Relaxed structures: Fm-3m TiN(100) on P-3m1 TiS2(0001)

8 cells of TiN(100) on 7 of TiS2(0001), with [01-1] along [1-100]; the film is strained by −0.2% and −1.3% in the plane and +0.5% along its normal. The learned potential PET-MAD placed the film on the substrate, for up to three pairs of terminations. DFT then relaxed up to 6 Å on each side of the interface, with the rest of the substrate held and the rest of the film rigid, and the same atoms of each slab alone.

The interface (48 N, 56 S and 76 Ti atoms), relaxed in r2SCAN+rVV10:
180
Lattice="0 5.9101 0 -11.9426 -2.955 0 0 0 48" pbc="T T F"
S -10.238 -1.976 7.383
S -8.532 0.979 7.383
S -5.12 0.979 7.383
S -1.708 0.979 7.383
S -6.826 3.934 7.383
S -3.414 3.934 7.383
S -0.002 3.934 7.383
Ti -10.242 -0.013 8.795
Ti -6.829 -0.013 8.795
Ti -3.417 -0.013 8.795
Ti -8.535 2.942 8.795
Ti -5.123 2.942 8.795
Ti -1.711 2.942 8.795
Ti -0.005 5.897 8.795
S -8.532 -0.99 10.199
S -5.12 -0.99 10.199
S -10.238 1.965 10.199
S -6.826 1.965 10.199
S -3.414 1.965 10.199
S -0.002 1.965 10.199
S -1.708 4.92 10.199
S -10.236 -1.97 13.109
S -8.53 0.985 13.109
S -5.118 0.985 13.109
S -1.706 0.985 13.109
S -6.824 3.94 13.109
S -3.412 3.94 13.109
S 0 3.94 13.109
Ti -10.236 0 14.516
Ti -6.824 0 14.516
Ti -3.412 0 14.516
Ti 0 0 14.516
Ti -8.53 2.955 14.516
Ti -5.118 2.955 14.516
Ti -1.706 2.955 14.516
S -8.53 -0.985 15.922
S -5.118 -0.985 15.922
S -10.236 1.97 15.922
S -6.824 1.97 15.922
S -3.412 1.97 15.922
S 0 1.97 15.922
S -1.706 4.925 15.922
S -10.236 -1.97 18.833
S -8.53 0.985 18.833
S -5.118 0.985 18.833
S -1.706 0.985 18.833
S -6.824 3.94 18.833
S -3.412 3.94 18.833
S 0 3.94 18.833
Ti -10.236 0 20.24
Ti -6.824 0 20.24
Ti -3.412 0 20.24
Ti 0 0 20.24
Ti -8.53 2.955 20.24
Ti -5.118 2.955 20.24
Ti -1.706 2.955 20.24
S -8.53 -0.985 21.646
S -5.118 -0.985 21.646
S -10.236 1.97 21.646
S -6.824 1.97 21.646
S -3.412 1.97 21.646
S 0 1.97 21.646
S -1.706 4.925 21.646
S -5.119 1 24.544
S -3.413 3.956 24.543
S -10.237 -1.975 24.573
S -8.533 1.008 24.556
S -1.695 0.988 24.561
S -6.836 3.944 24.558
S 0.001 3.963 24.556
Ti -10.236 0.01 25.914
Ti -6.821 0.017 25.911
Ti -3.41 0.018 25.921
Ti -5.12 2.974 25.921
Ti -1.71 2.972 25.911
Ti -11.939 -2.951 25.969
Ti -8.53 2.96 25.968
S -11.921 -0.963 27.407
S -8.552 -0.963 27.407
S -5.179 -0.977 27.392
S -10.234 1.956 27.403
S -6.752 1.965 27.397
S -3.353 1.979 27.392
S -1.777 4.92 27.397
N -10.243 -2.433 29.999
Ti -11.752 -0.97 29.966
Ti -8.732 -0.97 29.966
Ti -5.716 -0.972 29.959
N -10.242 0.491 30.006
N -7.262 0.498 29.993
N -4.271 0.507 29.981
N -1.281 0.516 29.989
Ti -11.707 1.987 30.01
Ti -8.779 1.987 30.009
Ti -5.823 1.984 29.968
Ti -2.826 1.984 29.958
N -7.262 3.471 29.989
N -4.271 3.462 29.981
N -1.28 3.452 29.994
Ti -2.719 4.939 29.97
N -11.738 -0.969 32.05
N -8.747 -0.969 32.05
N -5.76 -0.969 32.035
N -11.735 1.986 32.031
N -8.75 1.986 32.03
N -5.766 1.986 32.026
N -2.782 1.987 32.035
N -2.776 4.941 32.026
Ti -10.242 -2.435 32.082
Ti -10.242 0.498 32.082
Ti -7.254 0.503 32.074
Ti -4.272 0.51 32.066
Ti -1.289 0.516 32.074
Ti -7.253 3.471 32.073
Ti -4.271 3.465 32.066
Ti -1.289 3.458 32.074
Ti -11.735 1.988 34.148
Ti -8.75 1.988 34.148
Ti -5.766 1.987 34.148
Ti -2.776 4.942 34.148
N -10.242 -2.445 34.205
Ti -11.738 -0.969 34.159
Ti -8.747 -0.969 34.159
Ti -5.76 -0.968 34.152
N -10.242 0.509 34.206
N -7.256 0.509 34.202
N -4.271 0.509 34.199
N -1.287 0.51 34.202
Ti -2.782 1.987 34.152
N -7.255 3.465 34.202
N -4.271 3.464 34.199
N -1.286 3.464 34.203
Ti -10.242 -2.445 36.316
N -11.733 -0.968 36.286
N -8.748 -0.968 36.286
N -5.762 -0.968 36.286
Ti -10.242 0.51 36.316
Ti -7.257 0.51 36.316
Ti -4.271 0.51 36.316
Ti -1.286 0.51 36.316
N -11.733 1.987 36.286
N -8.748 1.987 36.286
N -5.762 1.987 36.286
N -2.776 1.987 36.286
Ti -7.257 3.465 36.316
Ti -4.271 3.465 36.316
Ti -1.286 3.465 36.316
N -2.776 4.942 36.286
N -10.24 -2.446 38.421
Ti -11.735 -0.969 38.401
Ti -8.749 -0.969 38.401
Ti -5.764 -0.969 38.401
N -10.24 0.509 38.421
N -7.255 0.509 38.421
N -4.269 0.509 38.421
N -1.283 0.509 38.421
Ti -11.735 1.986 38.401
Ti -8.749 1.986 38.401
Ti -5.764 1.986 38.401
Ti -2.778 1.986 38.401
N -7.255 3.464 38.421
N -4.269 3.464 38.421
N -1.283 3.464 38.421
Ti -2.778 4.941 38.401
Ti -10.24 -2.447 40.41
Ti -10.24 0.508 40.41
Ti -7.254 0.508 40.41
Ti -4.269 0.508 40.41
Ti -1.283 0.508 40.41
Ti -7.254 3.463 40.41
Ti -4.269 3.463 40.41
Ti -1.283 3.463 40.41
N -11.732 -0.967 40.6
N -8.746 -0.967 40.6
N -5.76 -0.967 40.6
N -11.732 1.988 40.6
N -8.746 1.988 40.6
N -5.76 1.988 40.6
N -2.775 1.988 40.6
N -2.775 4.943 40.6

The strained slab of Fm-3m TiN(100) alone (48 N and 48 Ti atoms), relaxed in r2SCAN+rVV10:
96
Lattice="0 5.9101 0 -11.9426 -2.955 0 0 0 24" pbc="T T F"
N -10.241 -2.437 6.658
N -10.241 0.518 6.658
N -7.255 0.519 6.658
N -4.27 0.518 6.658
N -1.284 0.518 6.658
N -7.255 3.473 6.658
N -4.27 3.473 6.658
N -1.284 3.473 6.658
Ti -11.734 -0.959 6.836
Ti -8.748 -0.959 6.836
Ti -5.763 -0.959 6.836
Ti -11.734 1.996 6.836
Ti -8.748 1.996 6.836
Ti -5.763 1.996 6.836
Ti -2.777 1.996 6.836
Ti -2.777 4.951 6.836
N -11.734 -0.959 8.813
N -8.748 -0.959 8.813
N -5.763 -0.959 8.813
N -11.734 1.996 8.813
N -8.748 1.996 8.813
N -5.762 1.996 8.813
N -2.777 1.996 8.813
N -2.777 4.951 8.813
Ti -10.241 -2.436 8.851
Ti -10.241 0.519 8.851
Ti -7.255 0.519 8.851
Ti -4.27 0.518 8.851
Ti -1.284 0.519 8.851
Ti -7.255 3.474 8.851
Ti -4.27 3.474 8.851
Ti -1.284 3.474 8.851
Ti -11.733 -0.959 10.906
Ti -8.748 -0.959 10.906
Ti -5.762 -0.959 10.906
Ti -11.734 1.996 10.906
Ti -8.748 1.996 10.906
Ti -5.762 1.996 10.906
Ti -2.777 1.996 10.906
Ti -2.777 4.951 10.906
N -10.241 -2.437 10.97
N -10.241 0.519 10.97
N -7.255 0.519 10.97
N -4.269 0.519 10.97
N -1.284 0.519 10.97
N -7.255 3.474 10.97
N -4.269 3.474 10.97
N -1.284 3.474 10.97
N -11.733 -0.959 13.047
N -8.747 -0.959 13.047
N -5.761 -0.959 13.047
N -11.733 1.996 13.047
N -8.747 1.996 13.047
N -5.761 1.996 13.047
N -2.776 1.996 13.047
N -2.776 4.951 13.047
Ti -10.242 -2.436 13.078
Ti -10.242 0.519 13.078
Ti -7.256 0.519 13.078
Ti -4.27 0.519 13.078
Ti -1.285 0.519 13.078
Ti -7.256 3.474 13.078
Ti -4.27 3.474 13.078
Ti -1.285 3.474 13.078
N -10.239 -2.437 15.183
Ti -11.734 -0.96 15.162
Ti -8.749 -0.96 15.162
Ti -5.763 -0.96 15.162
N -10.239 0.518 15.183
N -7.254 0.518 15.183
N -4.268 0.518 15.183
N -1.283 0.518 15.183
Ti -11.734 1.995 15.162
Ti -8.749 1.995 15.162
Ti -5.763 1.995 15.162
Ti -2.777 1.995 15.162
N -7.254 3.473 15.183
N -4.268 3.473 15.183
N -1.283 3.473 15.183
Ti -2.777 4.95 15.162
Ti -10.239 -2.438 17.171
Ti -10.239 0.517 17.171
Ti -7.254 0.517 17.171
Ti -4.268 0.517 17.171
Ti -1.282 0.517 17.171
Ti -7.254 3.472 17.171
Ti -4.268 3.472 17.171
Ti -1.282 3.472 17.171
N -11.731 -0.958 17.362
N -8.745 -0.958 17.362
N -5.76 -0.958 17.362
N -11.731 1.997 17.362
N -8.745 1.997 17.362
N -5.76 1.997 17.362
N -2.774 1.997 17.362
N -2.774 4.952 17.362
